Relaxed surfaces of CoPt (P4/mmm)

Miller indices refer to the conventional cell with roughly a = 2.7 Å, c = 3.7 Å. A slab's termination, or an adsorbate's site, needn't be the most stable one. Unless it was free, the lattice is the bulk crystal's, which may come from another functional.

A (101) slab with O added as an adsorbate (Co8OPt8, net moment 19.3 μB), relaxed in RPBE with the first 8 atoms held:
17
Lattice="2.7116 4.6397 0 -2.7116 4.6397 0 0 0 20.8209" pbc="T T F"
Pt -1.356 5.38 5.855
Pt 1.356 5.38 5.855
Co 0 2.994 5.958
Co 0 7.634 5.958
Co 0 1.483 7.993
Co 0 6.122 7.993
Pt -1.356 3.804 8.095
Pt 1.356 3.804 8.095
Pt 1.356 6.814 10.221
Co -0.022 4.512 10.295
Pt -1.356 6.842 10.258
Co 0.022 9.152 10.295
Pt 1.356 5.178 12.4
Co 0.034 2.908 12.461
Pt -1.356 5.304 12.479
Co -0.034 7.548 12.461
O -1.356 3.512 13.573

A (101) slab with O added as an adsorbate (Co8OPt8, net moment 19.2 μB), relaxed in RPBE with the first 8 atoms held:
17
Lattice="2.7116 4.6397 0 -2.7116 4.6397 0 0 0 20.8209" pbc="T T F"
Pt -1.356 5.38 5.855
Pt 1.356 5.38 5.855
Co 0 2.994 5.958
Co 0 7.634 5.958
Co 0 1.483 7.993
Co 0 6.122 7.993
Pt -1.356 3.804 8.095
Pt 1.356 3.804 8.095
Pt -1.356 6.799 10.2
Pt 1.356 6.827 10.232
Co -0.01 4.494 10.33
Co 0.01 9.133 10.331
Co -0.053 2.997 12.439
Pt 1.356 5.262 12.422
Co 0.053 7.636 12.44
Pt -1.356 5.176 12.51
O 1.356 2.397 13.53
